Relaxed structures from a DFT study of Pt on W's site at the 1/2⟨111⟩ screw dislocation in W (Im-3m)

They can include metastable forms and reference structures, such as a clean host or a free molecule. Learned potentials proposed many of the starting structures, and made any amorphous part.

The defect in the dipole's cell (PtW692), relaxed in PBEsol with the first 510 atoms held:
693
Lattice="27.0911 -24.573 1.3645 27.0911 24.573 -1.3645 0 0 8.1959" pbc="T T T"
W 27.739 21.22 -1.048
W 14.846 12.286 -0.56
W 38.057 12.286 -0.622
W 18.725 10.058 -0.394
W 34.188 10.056 -0.444
W 18.725 14.513 -0.394
W 34.188 14.516 -0.444
W 18.73 5.598 -0.292
W 22.596 7.825 -0.271
W 30.321 7.82 -0.297
W 26.46 10.053 -0.285
W 22.595 12.285 -0.315
W 30.324 12.285 -0.341
W 26.46 14.517 -0.285
W 22.596 16.746 -0.27
W 30.321 16.75 -0.297
W 30.312 3.35 -0.165
W 26.457 5.587 -0.202
W 26.457 18.983 -0.201
W 30.312 21.222 -0.164
W 18.73 1.13 -0.056
W 9.648 3.382 -0.082
W 22.593 3.359 -0.137
W 26.447 1.117 -0.048
W 26.448 23.455 -0.047
W 9.663 7.834 0.073
W 18.719 -3.354 0.215
W 14.889 -1.138 0.218
W 13.558 5.616 0.33
W 13.552 10.061 0.293
W 4.501 -1.111 0.377
W 36.767 14.515 0.355
W 14.84 -5.6 0.491
W 8.349 1.134 0.536
W 17.436 7.83 0.506
W 32.897 7.823 0.546
W 17.432 12.285 0.46
W 32.9 12.285 0.502
W 32.897 16.749 0.546
W 38.052 -10.062 0.614
W 4.494 3.365 0.618
W 21.306 10.056 0.584
W 29.036 10.053 0.603
W 25.172 12.285 0.616
W 21.306 14.514 0.584
W 29.035 14.518 0.603
W 13.577 1.143 0.677
W 17.444 3.369 0.681
W 21.307 5.595 0.679
W 29.031 5.586 0.688
W 25.172 7.822 0.658
W 25.172 16.748 0.659
W 29.031 18.985 0.689
W 10.966 -7.831 0.756
W 10.956 -3.378 0.835
W 25.167 3.355 0.781
W 25.166 21.217 0.783
W 21.302 1.125 0.865
W 29.02 1.113 0.852
W 8.365 5.604 0.854
W 7.092 -5.594 1.009
W 29.011 -3.359 1.044
W 17.446 -1.116 1.026
W 25.157 -1.118 0.955
W 25.147 -18.984 1.107
W 25.147 -5.588 1.108
W 21.292 -3.351 1.072
W 12.257 3.415 1.137
W 12.257 7.837 1.137
W 32.874 -18.973 1.198
W 29.008 -16.746 1.177
W 25.144 -14.517 1.191
W 21.28 -12.286 1.248
W 29.009 -12.286 1.222
W 25.144 -10.054 1.192
W 21.283 -7.821 1.204
W 29.009 -7.825 1.177
W 32.874 -5.599 1.199
W 7.067 -1.116 1.246
W 32.879 -14.514 1.3
W 32.879 -10.059 1.301
W 17.422 -5.593 1.263
W 16.141 10.059 1.327
W 35.477 12.286 1.317
W 16.141 14.512 1.328
W 17.416 -10.056 1.35
W 13.556 -3.378 1.437
W 3.211 1.126 1.408
W 16.149 5.603 1.419
W 35.476 16.746 1.351
W 13.547 -12.287 1.528
W 36.758 -12.287 1.467
W 13.547 -7.831 1.515
W 20.017 7.828 1.501
W 23.884 10.054 1.53
W 31.611 10.053 1.461
W 20.015 12.285 1.454
W 27.748 12.285 1.518
W 23.884 14.516 1.531
W 31.611 14.518 1.461
W 10.935 1.141 1.594
W 7.069 3.37 1.591
W 23.882 5.591 1.617
W 31.605 5.588 1.551
W 27.747 7.82 1.56
W 27.747 16.75 1.561
W 23.882 18.98 1.618
W 31.605 18.983 1.552
W 40.643 -10.062 1.658
W 16.163 1.133 1.737
W 20.019 3.365 1.655
W 27.739 3.351 1.683
W 27.739 21.22 1.684
W 9.673 -5.6 1.781
W 23.876 1.121 1.778
W 27.728 -23.452 1.859
W 20.012 -1.111 1.896
W 27.729 -1.121 1.861
W 10.956 5.617 1.943
W 27.721 -18.98 2.021
W 27.722 -5.591 2.021
W 23.865 -3.352 1.955
W 31.585 -3.365 1.984
W 23.857 -16.751 2.078
W 31.587 -16.744 2.137
W 27.72 -14.516 2.108
W 23.856 -12.286 2.12
W 27.72 -10.055 2.108
W 23.857 -7.821 2.079
W 31.587 -7.828 2.138
W 19.999 -5.588 2.088
W 5.793 -3.355 2.058
W 16.145 -3.365 2.138
W 9.624 -1.138 2.056
W 38.057 12.286 2.11
W 31.589 -12.286 2.185
W 19.993 -10.054 2.177
W 1.929 -1.114 2.218
W 14.85 7.834 2.201
W 14.846 12.286 2.172
W 35.463 -14.513 2.311
W 16.127 -12.286 2.321
W 35.463 -10.06 2.311
W 16.128 -7.826 2.288
W 5.783 1.13 2.329
W 18.725 10.058 2.338
W 34.188 10.056 2.288
W 18.725 14.513 2.338
W 34.188 14.516 2.288
W 14.865 3.382 2.354
W 18.73 5.598 2.44
W 30.321 7.82 2.435
W 26.46 10.053 2.447
W 22.595 12.285 2.417
W 30.324 12.285 2.391
W 26.46 14.517 2.447
W 30.321 16.75 2.435
W 39.348 -12.287 2.501
W 12.256 -10.059 2.502
W 12.257 -5.603 2.502
W 12.258 -1.144 2.499
W 26.457 5.587 2.53
W 22.596 7.825 2.461
W 22.596 16.746 2.462
W 26.457 18.983 2.531
W 9.648 3.382 2.65
W 22.593 3.359 2.595
W 30.312 3.35 2.567
W 30.312 21.222 2.568
W 18.73 1.13 2.676
W 26.447 1.117 2.684
W 26.448 23.455 2.685
W 22.584 -1.114 2.787
W 30.302 -1.126 2.774
W 9.663 7.834 2.805
W 26.437 -21.217 2.856
W 8.368 -3.366 2.867
W 18.719 -3.354 2.947
W 26.438 -3.355 2.857
W 30.297 -18.976 2.959
W 26.432 -16.749 2.979
W 22.568 -14.518 3.035
W 26.432 -12.285 3.023
W 22.568 -10.053 3.035
W 26.432 -7.823 2.98
W 22.573 -5.587 2.95
W 30.297 -5.596 2.959
W 14.889 -1.138 2.95
W 13.552 10.061 3.025
W 34.168 -16.743 3.132
W 30.298 -14.515 3.054
W 18.704 -12.286 3.137
W 30.298 -10.057 3.055
W 18.707 -7.823 3.093
W 34.168 -7.831 3.133
W 4.501 -1.111 3.109
W 13.558 5.616 3.062
W 36.767 14.515 3.087
W 34.172 -12.286 3.178
W 14.84 -5.6 3.223
W 17.436 7.83 3.238
W 17.432 12.285 3.192
W 32.9 12.285 3.234
W 38.052 -14.512 3.345
W 14.837 -10.058 3.283
W 38.052 -10.062 3.346
W 8.349 1.134 3.268
W 32.897 7.823 3.278
W 21.306 10.056 3.316
W 29.036 10.053 3.335
W 25.172 12.285 3.348
W 21.306 14.514 3.316
W 29.035 14.518 3.335
W 32.897 16.749 3.278
W 13.577 1.143 3.409
W 4.494 3.365 3.35
W 17.444 3.369 3.413
W 21.307 5.595 3.411
W 29.031 5.586 3.42
W 25.172 7.822 3.39
W 25.172 16.748 3.391
W 29.031 18.985 3.421
W 10.966 -7.831 3.488
W 25.167 3.355 3.513
W 25.166 21.217 3.515
W 10.956 -3.378 3.567
W 21.302 1.125 3.597
W 29.02 1.113 3.584
W 8.365 5.604 3.586
W 7.092 -5.594 3.741
W 25.157 -1.118 3.687
W 29.011 -21.213 3.774
W 25.147 -18.984 3.839
W 25.147 -5.588 3.84
W 21.292 -3.351 3.804
W 29.011 -3.359 3.776
W 17.446 -1.116 3.758
W 32.874 -18.973 3.93
W 29.008 -16.746 3.909
W 25.144 -14.517 3.923
W 25.144 -10.054 3.924
W 21.283 -7.821 3.936
W 29.009 -7.825 3.909
W 32.874 -5.599 3.931
W 12.257 3.415 3.869
W 12.257 7.837 3.869
W 32.879 -14.514 4.032
W 21.28 -12.286 3.98
W 29.009 -12.286 3.954
W 32.879 -10.059 4.033
W 17.422 -5.593 3.995
W 7.067 -1.116 3.978
W 35.477 12.286 4.049
W 17.416 -10.056 4.082
W 3.211 1.126 4.14
W 16.141 10.059 4.059
W 16.141 14.512 4.06
W 35.476 16.746 4.083
W 36.758 -12.287 4.199
W 13.547 -7.831 4.247
W 13.556 -3.378 4.169
W 16.149 5.603 4.151
W 20.017 7.828 4.233
W 31.611 10.053 4.193
W 20.015 12.285 4.186
W 31.611 14.518 4.193
W 13.547 -12.287 4.26
W 10.935 1.141 4.326
W 7.069 3.37 4.323
W 23.882 5.591 4.349
W 31.605 5.588 4.283
W 27.747 7.82 4.292
W 23.884 10.054 4.262
W 27.748 12.285 4.25
W 23.884 14.516 4.263
W 27.747 16.75 4.293
W 31.605 18.983 4.283
W 40.643 -10.062 4.39
W 20.019 3.365 4.387
W 27.739 3.351 4.415
W 23.882 18.98 4.35
W 27.739 21.22 4.416
W 9.673 -5.6 4.513
W 16.163 1.133 4.469
W 23.876 1.121 4.51
W 27.728 -23.452 4.591
W 20.012 -1.111 4.628
W 27.729 -1.121 4.593
W 23.865 -3.352 4.687
W 31.585 -3.365 4.716
W 10.956 5.617 4.675
W 27.721 -18.98 4.753
W 23.857 -16.751 4.81
W 27.72 -14.516 4.84
W 27.72 -10.055 4.84
W 23.857 -7.821 4.811
W 19.999 -5.588 4.82
W 27.722 -5.591 4.753
W 5.793 -3.355 4.79
W 9.624 -1.138 4.788
W 38.057 12.286 4.842
W 31.587 -16.744 4.869
W 23.856 -12.286 4.852
W 31.589 -12.286 4.917
W 19.993 -10.054 4.909
W 31.587 -7.828 4.87
W 16.145 -3.365 4.87
W 14.85 7.834 4.933
W 14.846 12.286 4.904
W 35.463 -14.513 5.043
W 35.463 -10.06 5.043
W 16.128 -7.827 5.02
W 1.929 -1.114 4.95
W 34.188 10.056 5.02
W 34.188 14.516 5.02
W 16.127 -12.286 5.053
W 5.783 1.13 5.061
W 14.865 3.382 5.086
W 18.725 10.058 5.07
W 22.595 12.285 5.149
W 30.324 12.285 5.123
W 18.725 14.513 5.07
W 39.348 -12.287 5.233
W 12.256 -10.059 5.234
W 12.257 -5.603 5.234
W 12.258 -1.144 5.231
W 18.73 5.598 5.172
W 22.596 7.825 5.193
W 30.321 7.82 5.167
W 26.46 10.053 5.179
W 26.46 14.517 5.179
W 22.596 16.746 5.194
W 30.321 16.75 5.167
W 22.593 3.359 5.327
W 30.312 3.35 5.299
W 26.457 5.587 5.262
W 26.457 18.983 5.263
W 30.312 21.222 5.3
W 18.73 1.13 5.408
W 26.447 1.117 5.416
W 9.648 3.382 5.382
W 26.448 23.455 5.417
W 22.584 -1.114 5.519
W 30.302 -1.126 5.506
W 9.663 7.834 5.537
W 26.437 -21.217 5.588
W 8.368 -3.366 5.599
W 26.438 -3.355 5.589
W 30.297 -18.976 5.691
W 26.432 -16.749 5.711
W 26.432 -7.823 5.712
W 22.573 -5.587 5.682
W 30.297 -5.596 5.691
W 18.719 -3.354 5.679
W 14.889 -1.138 5.682
W 22.568 -14.518 5.767
W 30.298 -14.515 5.786
W 26.432 -12.285 5.755
W 22.568 -10.053 5.767
W 30.298 -10.057 5.786
W 18.707 -7.823 5.825
W 4.501 -1.111 5.841
W 13.558 5.616 5.794
W 13.552 10.061 5.757
W 36.767 14.515 5.819
W 34.168 -16.743 5.864
W 18.704 -12.286 5.869
W 34.172 -12.286 5.91
W 34.168 -7.831 5.865
W 17.432 12.285 5.924
W 14.837 -10.058 6.015
W 14.84 -5.6 5.955
W 8.349 1.134 6
W 17.436 7.83 5.97
W 32.897 7.823 6.01
W 21.306 10.056 6.048
W 32.9 12.285 5.966
W 21.306 14.514 6.048
W 32.897 16.749 6.01
W 38.052 -14.512 6.077
W 38.052 -10.062 6.078
W 13.577 1.143 6.141
W 4.494 3.365 6.082
W 17.444 3.369 6.145
W 21.307 5.595 6.143
W 25.172 7.822 6.122
W 29.036 10.053 6.067
W 25.172 12.285 6.08
W 29.035 14.518 6.067
W 25.172 16.748 6.123
W 10.966 -7.831 6.22
W 25.167 3.355 6.245
W 29.031 5.586 6.152
W 29.031 18.985 6.153
W 25.166 21.217 6.247
W 10.956 -3.378 6.299
W 21.302 1.125 6.329
W 29.02 1.113 6.316
W 8.365 5.604 6.318
W 25.157 -1.118 6.419
W 29.011 -21.213 6.506
W 7.092 -5.594 6.473
W 21.292 -3.351 6.536
W 29.011 -3.359 6.508
W 17.446 -1.116 6.49
W 25.147 -18.984 6.571
W 29.008 -16.746 6.641
W 29.009 -7.825 6.641
W 25.147 -5.588 6.572
W 12.257 3.415 6.601
W 12.257 7.837 6.601
W 32.874 -18.973 6.662
W 25.144 -14.517 6.655
W 21.28 -12.286 6.712
W 29.009 -12.286 6.686
W 25.144 -10.054 6.655
W 21.283 -7.821 6.668
W 17.422 -5.593 6.727
W 32.874 -5.599 6.663
W 7.067 -1.116 6.71
W 32.879 -14.514 6.764
W 17.416 -10.056 6.814
W 32.879 -10.059 6.765
W 16.141 10.059 6.791
W 35.477 12.286 6.781
W 16.141 14.512 6.792
W 35.476 16.746 6.815
W 36.758 -12.287 6.931
W 13.556 -3.378 6.901
W 3.211 1.126 6.872
W 16.149 5.603 6.883
W 31.611 10.053 6.925
W 20.015 12.285 6.918
W 31.611 14.518 6.926
W 13.547 -12.287 6.992
W 13.547 -7.831 6.979
W 31.605 5.588 7.015
W 20.017 7.828 6.965
W 27.747 7.82 7.024
W 23.884 10.054 6.994
W 27.748 12.285 6.982
W 23.884 14.516 6.995
W 27.747 16.75 7.025
W 31.605 18.983 7.016
W 40.643 -10.062 7.122
W 10.935 1.141 7.058
W 7.069 3.37 7.055
W 20.019 3.365 7.119
W 27.739 3.351 7.147
W 23.882 5.591 7.081
W 23.882 18.98 7.082
W 9.673 -5.6 7.245
W 16.163 1.133 7.201
W 23.876 1.121 7.242
W 27.728 -23.452 7.323
W 27.729 -1.121 7.325
W 23.865 -3.352 7.419
W 31.585 -3.365 7.448
W 20.012 -1.111 7.36
W 10.956 5.617 7.407
W 27.721 -18.98 7.485
W 23.857 -16.751 7.542
W 23.857 -7.821 7.543
W 27.722 -5.591 7.485
W 5.793 -3.355 7.522
W 9.624 -1.138 7.52
W 31.587 -16.744 7.601
W 27.72 -14.516 7.572
W 23.856 -12.286 7.584
W 31.589 -12.286 7.649
W 19.993 -10.054 7.641
W 27.72 -10.055 7.572
W 31.587 -7.828 7.602
W 19.999 -5.588 7.552
W 16.145 -3.365 7.602
W 1.929 -1.114 7.682
W 14.85 7.834 7.665
W 35.463 -14.513 7.775
W 16.127 -12.286 7.785
W 35.463 -10.06 7.775
W 16.128 -7.827 7.752
W 5.783 1.13 7.793
W 14.865 3.382 7.819
W 39.348 -12.287 7.966
W 12.256 -10.059 7.966
W 12.257 -5.603 7.966
W 12.258 -1.144 7.963
W 30.302 -1.126 8.238
W 26.437 -21.217 8.32
W 8.368 -3.366 8.331
W 26.438 -3.355 8.321
W 22.584 -1.114 8.251
W 30.297 -18.976 8.423
W 26.432 -16.749 8.443
W 26.432 -7.823 8.444
W 22.573 -5.587 8.414
W 30.297 -5.596 8.423
W 22.568 -14.518 8.499
W 30.298 -14.515 8.518
W 26.432 -12.285 8.487
W 22.568 -10.053 8.499
W 30.298 -10.057 8.519
W 34.168 -16.743 8.596
W 18.704 -12.286 8.601
W 34.172 -12.286 8.642
W 18.707 -7.823 8.557
W 34.168 -7.831 8.597
W 14.837 -10.058 8.748
W 38.052 -14.512 8.809
W 29.011 -21.213 9.238
W 44.519 5.597 -0.095
W 40.62 3.35 0.145
W 34.16 -3.37 0.227
W 38.028 -1.156 0.231
W 40.64 7.821 0.165
W 47.103 -3.361 0.273
W 43.224 -1.061 0.295
W 50.967 -1.123 0.409
W 36.764 5.595 0.442
W 36.768 10.055 0.361
W 47.123 1.114 0.533
W 38.046 -5.614 0.565
W 36.707 1.128 0.711
W 32.884 3.353 0.7
W 47.092 5.592 0.726
W 21.305 18.979 0.672
W 41.941 -7.832 0.824
W 43.234 3.353 0.762
W 41.951 -3.371 0.93
W 43.217 7.821 0.932
W 32.874 -1.131 0.967
W 45.817 -5.593 1.055
W 39.348 10.056 1.145
W 21.284 -16.75 1.204
W 49.681 -3.359 1.223
W 39.344 5.605 1.175
W 36.734 -3.384 1.276
W 45.813 -1.126 1.291
W 39.258 1.144 1.346
W 17.414 -14.517 1.353
W 36.754 -7.835 1.435
W 49.676 1.113 1.42
W 35.477 7.825 1.362
W 35.454 3.361 1.524
W 20.016 16.746 1.496
W 41.934 1.139 1.581
W 45.815 3.361 1.584
W 40.648 -5.614 1.675
W 31.591 1.111 1.747
W 44.526 -7.829 1.86
W 40.644 -1.17 1.862
W 35.441 -1.137 1.911
W 41.928 5.584 1.875
W 41.927 10.055 1.924
W 23.869 -21.221 1.955
W 44.521 -3.351 2.002
W 38.06 7.823 2.144
W 19.992 -14.518 2.179
W 35.456 -5.604 2.215
W 48.39 -1.127 2.224
W 52.248 1.116 2.32
W 38.033 3.377 2.262
W 44.519 1.121 2.381
W 48.387 3.351 2.437
W 34.183 5.591 2.387
W 39.347 -7.837 2.493
W 39.34 -3.414 2.472
W 34.158 1.112 2.624
W 44.508 5.583 2.629
W 43.238 -5.604 2.757
W 22.575 -18.985 2.95
W 40.637 3.368 2.863
W 40.638 7.824 2.899
W 34.158 -3.372 2.959
W 47.105 -3.363 3.005
W 38.012 -1.152 2.963
W 43.242 -1.138 3.042
W 18.708 -16.747 3.096
W 50.965 -1.123 3.14
W 36.769 10.054 3.093
W 36.763 5.598 3.177
W 38.043 -5.616 3.298
W 47.091 1.112 3.261
W 32.886 3.352 3.433
W 21.305 18.977 3.405
W 36.713 1.131 3.451
W 43.232 3.347 3.512
W 47.092 5.592 3.455
W 41.941 -7.834 3.556
W 41.949 -3.395 3.662
W 32.874 -1.13 3.7
W 43.217 7.824 3.661
W 45.817 -5.595 3.786
W 21.283 -16.75 3.936
W 39.357 5.581 3.915
W 39.349 10.055 3.877
W 36.736 -3.382 4.008
W 49.681 -3.36 3.956
W 45.806 -1.125 4.023
W 17.413 -14.517 4.085
W 39.306 1.134 4.063
W 49.677 1.113 4.149
W 35.478 7.824 4.094
W 36.754 -7.836 4.166
W 20.016 16.746 4.229
W 41.957 1.097 4.313
W 35.462 3.363 4.255
W 45.819 3.355 4.306
W 40.643 -5.619 4.405
W 31.592 1.111 4.479
W 44.526 -7.83 4.592
W 40.626 -1.219 4.575
W 35.438 -1.138 4.643
W 41.931 5.59 4.607
W 23.866 -21.221 4.686
W 44.534 -3.373 4.742
W 41.928 10.055 4.657
W 19.992 -14.517 4.911
W 35.455 -5.604 4.948
W 38.061 7.822 4.875
W 48.387 -1.126 4.953
W 38.056 3.368 4.994
W 44.525 1.12 5.131
W 52.247 1.116 5.051
W 34.184 5.591 5.12
W 39.346 -7.839 5.226
W 39.335 -3.418 5.213
W 48.387 3.351 5.166
W 34.161 1.114 5.357
W 44.526 5.609 5.357
W 43.236 -5.602 5.492
W 40.697 3.313 5.61
W 40.639 7.822 5.631
W 22.574 -18.985 5.682
W 34.16 -3.371 5.691
W 47.103 -3.36 5.739
W 38.016 -1.136 5.695
W 18.707 -16.748 5.825
W 43.217 -1.142 5.76
W 36.768 10.055 5.825
W 50.965 -1.123 5.873
W 36.769 5.594 5.908
W 38.042 -5.618 6.032
W 47.11 1.114 5.984
W 21.305 18.978 6.136
W 36.719 1.133 6.176
W 32.885 3.352 6.164
W 43.301 3.414 6.219
W 47.097 5.594 6.187
W 41.94 -7.833 6.288
W 41.941 -3.386 6.397
W 32.873 -1.131 6.431
W 43.218 7.823 6.395
W 45.818 -5.597 6.52
W 39.359 5.582 6.636
W 39.348 10.055 6.609
W 21.285 -16.748 6.667
W 36.738 -3.379 6.74
W 49.681 -3.359 6.687
W 17.415 -14.515 6.817
W 45.811 -1.12 6.753
W 39.351 1.124 6.816
W 35.478 7.823 6.825
W 36.754 -7.835 6.899
W 49.677 1.113 6.881
Pt 42.091 1.205 7.047
W 35.46 3.36 6.985
W 45.833 3.367 7.044
W 20.016 16.746 6.961
W 40.645 -5.614 7.14
W 31.592 1.111 7.211
W 44.525 -7.828 7.325
W 40.655 -1.129 7.303
W 41.935 5.585 7.341
W 23.867 -21.221 7.418
W 35.444 -1.136 7.375
W 41.927 10.055 7.389
W 44.523 -3.349 7.477
W 19.992 -14.518 7.643
W 38.059 7.826 7.605
W 35.454 -5.604 7.681
W 48.389 -1.126 7.686
W 38.036 3.366 7.724
W 52.247 1.116 7.784
W 39.345 -3.41 7.943
W 44.611 1.146 7.868
W 48.391 3.354 7.9
W 34.183 5.59 7.851
W 39.347 -7.838 7.959
W 34.156 1.112 8.086
W 43.237 -5.597 8.222
W 22.577 -18.984 8.414
W 18.708 -16.747 8.56
